Relaxed structures: Pm-3m ZrRu(100) on Pmn21 Cu3PSe4(110)

6 cells of ZrRu(100) on 1 of Cu3PSe4(110), with [010] along [001]; the film is strained by +3.7% and −2.3% in the plane and −0.4% along its normal. The learned potential PET-MAD placed the film on the substrate, for up to three pairs of terminations. DFT then relaxed up to 6 Å on each side of the interface, with the rest of the substrate held and the rest of the film rigid, and the same atoms of each slab alone.

The interface (30 Cu, 10 P, 24 Ru, 40 Se and 24 Zr atoms), relaxed in r2SCAN+rVV10:
128
Lattice="6.3565 0 0 0 10.12 0 0 0 50.4" pbc="T T F"
Se 2.451 2.02 7.223
Se 5.594 4.546 7.731
Cu 0.304 2.481 8.069
Cu 3.431 3.85 8.286
Se 2.476 8.785 8.351
Se 5.495 0.533 8.623
P 3.223 0.705 8.852
Cu 0.409 8.815 9.375
P 6.345 5.101 9.745
Se 2.247 5.24 9.707
Cu 3.088 7.408 10.139
Se 5.468 7.13 10.249
Cu 0.092 1.408 10.658
Se 2.476 1.42 10.894
Se 5.627 3.617 11.29
Cu 3.229 3.7 11.263
Se 2.4 7.93 12.317
Cu 0.023 8 12.293
Se 5.634 0.132 12.636
Cu 3.27 0.001 12.653
Cu 0.092 4.429 13.379
Se 2.456 4.43 13.512
P 3.2 6.547 13.907
Se 5.466 6.517 13.942
Se 2.288 0.848 14.642
P 0.021 0.818 14.677
Se 5.634 2.935 15.072
Cu 3.27 2.936 15.205
Se 2.456 7.233 15.948
Cu 0.092 7.365 15.931
Cu 3.18 9.517 16.312
Se 5.578 9.556 16.268
Cu 0.001 3.613 17.283
Se 2.4 3.575 17.327
Se 5.634 5.897 17.646
Cu 3.27 5.765 17.664
Cu 0.092 0.074 18.39
Se 2.456 0.075 18.523
P 3.2 2.192 18.918
Se 5.466 2.162 18.952
P 0.021 6.583 19.687
Se 2.288 6.613 19.653
Se 5.634 8.7 20.083
Cu 3.27 8.701 20.215
Cu 0.092 3.009 20.942
Se 2.456 2.878 20.959
Cu 3.18 5.162 21.322
Se 5.578 5.2 21.278
Se 2.4 9.339 22.338
Cu 0.001 9.377 22.294
Cu 3.27 1.41 22.674
Se 5.634 1.542 22.657
Cu 0.092 5.838 23.401
Se 2.456 5.84 23.534
P 3.2 7.956 23.929
Se 5.466 7.926 23.963
P 0.021 2.228 24.698
Se 2.288 2.257 24.664
Se 5.634 4.344 25.093
Cu 3.27 4.345 25.226
Se 2.456 8.642 25.97
Cu 0.092 8.774 25.952
Cu 3.148 0.772 26.294
Se 5.505 0.792 26.255
Cu 0.21 5.088 27.157
Se 2.589 5.222 27.413
Se 5.787 7.288 27.713
Cu 3.451 7.431 27.843
Se 1.869 1.917 28.032
Cu 5.814 1.569 28.451
Cu 3.4 0.453 28.851
Se 5.565 3.842 29.049
P 2.943 3.592 29.184
Cu 1.306 5.093 29.707
Se 2.269 8.567 29.675
P 0.463 7.148 29.884
Se 5.202 9.902 30.071
Cu 4.272 2.183 30.619
Se 4.173 5.84 31.005
Se 1.096 2.087 31.23
Zr 2.761 0.21 31.99
Zr 5.891 4.098 32.001
Zr 2.671 3.955 32.087
Zr 2.287 7.236 32.139
Zr 5.631 7.624 32.184
Zr 5.79 0.607 32.484
Ru 4.212 2.325 33.757
Ru 0.974 5.667 33.806
Ru 4.171 5.706 33.784
Ru 0.995 9.035 33.848
Ru 1.069 2.313 33.851
Ru 4.12 9.037 33.884
Zr 2.607 0.624 35.397
Zr 2.618 3.993 35.396
Zr 5.79 4.008 35.387
Zr 2.558 7.336 35.442
Zr 5.744 7.358 35.446
Zr 5.783 0.637 35.545
Ru 1.014 2.329 37.015
Ru 4.18 2.325 37.009
Ru 0.996 5.668 37.023
Ru 4.175 5.671 37.01
Ru 4.168 9.05 37.042
Ru 1.005 9.051 37.036
Zr 2.589 0.623 38.684
Zr 5.768 0.623 38.684
Zr 2.589 3.996 38.684
Zr 5.768 3.996 38.684
Zr 2.589 7.37 38.684
Zr 5.768 7.37 38.684
Ru 0.999 2.308 40.234
Ru 4.178 2.308 40.234
Ru 0.999 5.681 40.234
Ru 4.178 5.681 40.234
Ru 0.999 9.054 40.234
Ru 4.178 9.054 40.234
Zr 2.589 0.617 41.962
Zr 5.767 0.617 41.962
Zr 2.589 3.99 41.962
Zr 5.767 3.99 41.962
Zr 2.589 7.363 41.962
Zr 5.767 7.363 41.962
Ru 0.999 2.303 43.202
Ru 4.177 2.303 43.202
Ru 0.999 5.677 43.202
Ru 4.177 5.677 43.202
Ru 0.999 9.05 43.202
Ru 4.177 9.05 43.202

The strained slab of Pm-3m ZrRu(100) alone (24 Ru and 24 Zr atoms), relaxed in r2SCAN+rVV10:
48
Lattice="6.3565 0 0 0 10.12 0 0 0 24" pbc="T T F"
Zr 5.788 0.641 6.544
Zr 5.79 4.013 6.544
Zr 5.79 7.387 6.544
Zr 2.61 0.642 6.554
Zr 2.611 4.017 6.555
Zr 2.612 7.391 6.555
Ru 1.022 2.332 8.046
Ru 4.201 2.324 8.044
Ru 1.022 5.701 8.046
Ru 4.2 5.701 8.044
Ru 1.022 9.075 8.043
Ru 4.2 9.072 8.047
Zr 2.611 0.638 9.745
Zr 5.789 0.641 9.74
Zr 2.611 4.012 9.745
Zr 5.789 4.014 9.74
Zr 2.611 7.385 9.745
Zr 5.789 7.387 9.74
Ru 1.02 2.326 11.317
Ru 4.199 2.326 11.316
Ru 1.02 5.699 11.317
Ru 4.199 5.7 11.316
Ru 1.02 9.073 11.316
Ru 4.199 9.073 11.317
Zr 2.609 0.64 12.977
Zr 5.787 0.64 12.977
Zr 2.609 4.013 12.977
Zr 5.787 4.013 12.977
Zr 2.609 7.386 12.977
Zr 5.787 7.386 12.977
Ru 1.019 2.324 14.527
Ru 4.197 2.324 14.527
Ru 1.019 5.698 14.527
Ru 4.197 5.698 14.527
Ru 1.019 9.071 14.527
Ru 4.197 9.071 14.527
Zr 2.608 0.633 16.255
Zr 5.787 0.633 16.255
Zr 2.608 4.007 16.255
Zr 5.787 4.007 16.255
Zr 2.608 7.38 16.255
Zr 5.787 7.38 16.255
Ru 1.018 2.32 17.495
Ru 4.197 2.32 17.495
Ru 1.018 5.693 17.495
Ru 4.197 5.693 17.495
Ru 1.018 9.067 17.495
Ru 4.197 9.067 17.495

The interface (30 Cu, 10 P, 24 Ru, 40 Se and 24 Zr atoms), relaxed in r2SCAN+rVV10:
128
Lattice="6.3565 0 0 0 10.12 0 0 0 50.4" pbc="T T F"
Se 2.451 2.02 7.08
Se 5.594 4.546 7.588
Cu 0.304 2.481 7.926
Cu 3.431 3.85 8.143
Se 2.476 8.785 8.208
Se 5.495 0.533 8.48
P 3.223 0.705 8.709
Cu 0.409 8.815 9.232
P 6.345 5.101 9.602
Se 2.247 5.24 9.565
Cu 3.088 7.408 9.997
Se 5.468 7.13 10.107
Cu 0.092 1.408 10.515
Se 2.476 1.42 10.752
Se 5.627 3.617 11.147
Cu 3.229 3.7 11.121
Se 2.4 7.93 12.174
Cu 0.023 8 12.151
Cu 3.27 0.001 12.511
Se 5.634 0.132 12.493
Cu 0.092 4.429 13.237
Se 2.456 4.43 13.37
P 3.2 6.547 13.765
Se 5.466 6.517 13.799
P 0.021 0.818 14.534
Se 2.288 0.848 14.5
Se 5.634 2.935 14.929
Cu 3.27 2.936 15.062
Se 2.456 7.233 15.806
Cu 0.092 7.365 15.788
Se 5.578 9.556 16.125
Cu 3.18 9.517 16.169
Cu 0.001 3.613 17.141
Se 2.4 3.575 17.185
Cu 3.27 5.765 17.521
Se 5.634 5.897 17.504
Cu 0.092 0.074 18.248
Se 2.456 0.075 18.38
P 3.2 2.192 18.776
Se 5.466 2.162 18.81
P 0.021 6.583 19.545
Se 2.288 6.613 19.511
Se 5.634 8.7 19.94
Cu 3.27 8.701 20.073
Se 2.456 2.878 20.817
Cu 0.092 3.009 20.799
Se 5.578 5.2 21.136
Cu 3.18 5.162 21.18
Se 2.4 9.339 22.195
Cu 0.001 9.377 22.151
Cu 3.27 1.41 22.532
Se 5.634 1.542 22.515
Cu 0.092 5.838 23.258
Se 2.456 5.84 23.391
Se 5.466 7.926 23.82
P 3.2 7.956 23.786
Se 2.288 2.257 24.521
P 0.021 2.228 24.556
Se 5.634 4.344 24.951
Cu 3.27 4.345 25.083
Se 2.456 8.642 25.827
Cu 0.092 8.774 25.81
Cu 3.234 0.753 26.083
Se 5.596 0.826 26.149
Se 2.466 5.114 27.183
Cu 0.077 5.189 27.21
Cu 3.415 7.261 27.579
Se 5.737 7.506 27.68
Se 2.486 1.453 28.246
Cu 0.107 1.18 28.419
Se 5.483 3.457 28.558
P 3.2 3.544 28.704
P 0.151 9.197 29.358
Se 2.317 8.281 29.522
Cu 1.603 0.487 30.657
Cu 4.478 3.71 30.75
Se 1.417 3.766 30.825
Se 4.488 0.754 30.906
Cu 1.187 6.763 30.901
Se 5.02 6.831 30.951
Ru 6.011 9.03 31.662
Ru 6.263 1.999 32.128
Ru 2.871 8.49 32.073
Ru 2.888 2.128 32.237
Ru 2.824 5.146 32.345
Ru 6.125 5.073 32.261
Zr 1.343 0.208 33.539
Zr 4.5 0.228 33.626
Zr 1.314 6.997 33.634
Zr 4.532 3.598 33.744
Zr 4.502 6.991 33.651
Zr 1.349 3.606 33.856
Ru 6.103 1.877 35.34
Ru 2.922 8.673 35.279
Ru 6.093 8.675 35.276
Ru 2.936 1.886 35.359
Ru 2.926 5.331 35.378
Ru 6.093 5.307 35.376
Zr 1.338 0.228 36.882
Zr 4.512 0.227 36.902
Zr 4.511 3.609 36.942
Zr 1.327 6.995 36.904
Zr 4.506 6.992 36.91
Zr 1.333 3.61 36.98
Ru 2.92 1.924 38.547
Ru 6.098 1.924 38.547
Ru 2.92 5.297 38.547
Ru 6.098 5.297 38.547
Ru 2.92 8.67 38.547
Ru 6.098 8.67 38.547
Zr 1.335 0.241 40.148
Zr 4.513 0.241 40.148
Zr 1.335 3.614 40.148
Zr 4.513 3.614 40.148
Zr 1.335 6.987 40.148
Zr 4.513 6.987 40.148
Ru 2.92 1.923 41.839
Ru 6.098 1.923 41.839
Ru 2.92 5.297 41.839
Ru 6.098 5.297 41.839
Ru 2.92 8.67 41.839
Ru 6.098 8.67 41.839
Zr 1.332 0.242 43.357
Zr 4.51 0.242 43.357
Zr 1.332 3.615 43.357
Zr 4.51 3.615 43.357
Zr 1.332 6.989 43.357
Zr 4.51 6.989 43.357

The strained slab of Pm-3m ZrRu(100) alone (24 Ru and 24 Zr atoms), relaxed in r2SCAN+rVV10:
48
Lattice="6.3565 0 0 0 10.12 0 0 0 25.6" pbc="T T F"
Ru 2.897 5.397 7.349
Ru 6.076 5.397 7.349
Ru 2.897 8.767 7.349
Ru 6.076 8.767 7.349
Ru 2.897 2.022 7.352
Ru 6.076 2.022 7.352
Zr 1.309 0.335 8.607
Zr 4.487 0.334 8.607
Zr 1.309 3.71 8.607
Zr 4.487 3.709 8.607
Zr 1.309 7.082 8.609
Zr 4.487 7.082 8.609
Ru 2.897 2.023 10.349
Ru 6.076 2.023 10.349
Ru 2.897 5.396 10.352
Ru 6.076 5.396 10.352
Ru 2.897 8.77 10.352
Ru 6.076 8.77 10.352
Zr 1.309 0.337 11.864
Zr 4.487 0.338 11.864
Zr 1.309 3.709 11.864
Zr 4.487 3.71 11.864
Zr 1.309 7.083 11.866
Zr 4.487 7.084 11.866
Ru 2.898 2.024 13.52
Ru 6.076 2.024 13.52
Ru 2.898 5.397 13.52
Ru 6.076 5.397 13.52
Ru 2.898 8.771 13.52
Ru 6.076 8.771 13.52
Zr 1.313 0.341 15.121
Zr 4.491 0.341 15.121
Zr 1.313 3.714 15.121
Zr 4.491 3.714 15.121
Zr 1.313 7.088 15.121
Zr 4.491 7.088 15.121
Ru 2.898 2.024 16.812
Ru 6.076 2.024 16.812
Ru 2.898 5.397 16.812
Ru 6.076 5.397 16.812
Ru 2.898 8.77 16.812
Ru 6.076 8.77 16.812
Zr 1.31 0.343 18.331
Zr 4.488 0.343 18.331
Zr 1.31 3.716 18.331
Zr 4.488 3.716 18.331
Zr 1.31 7.089 18.331
Zr 4.488 7.089 18.331
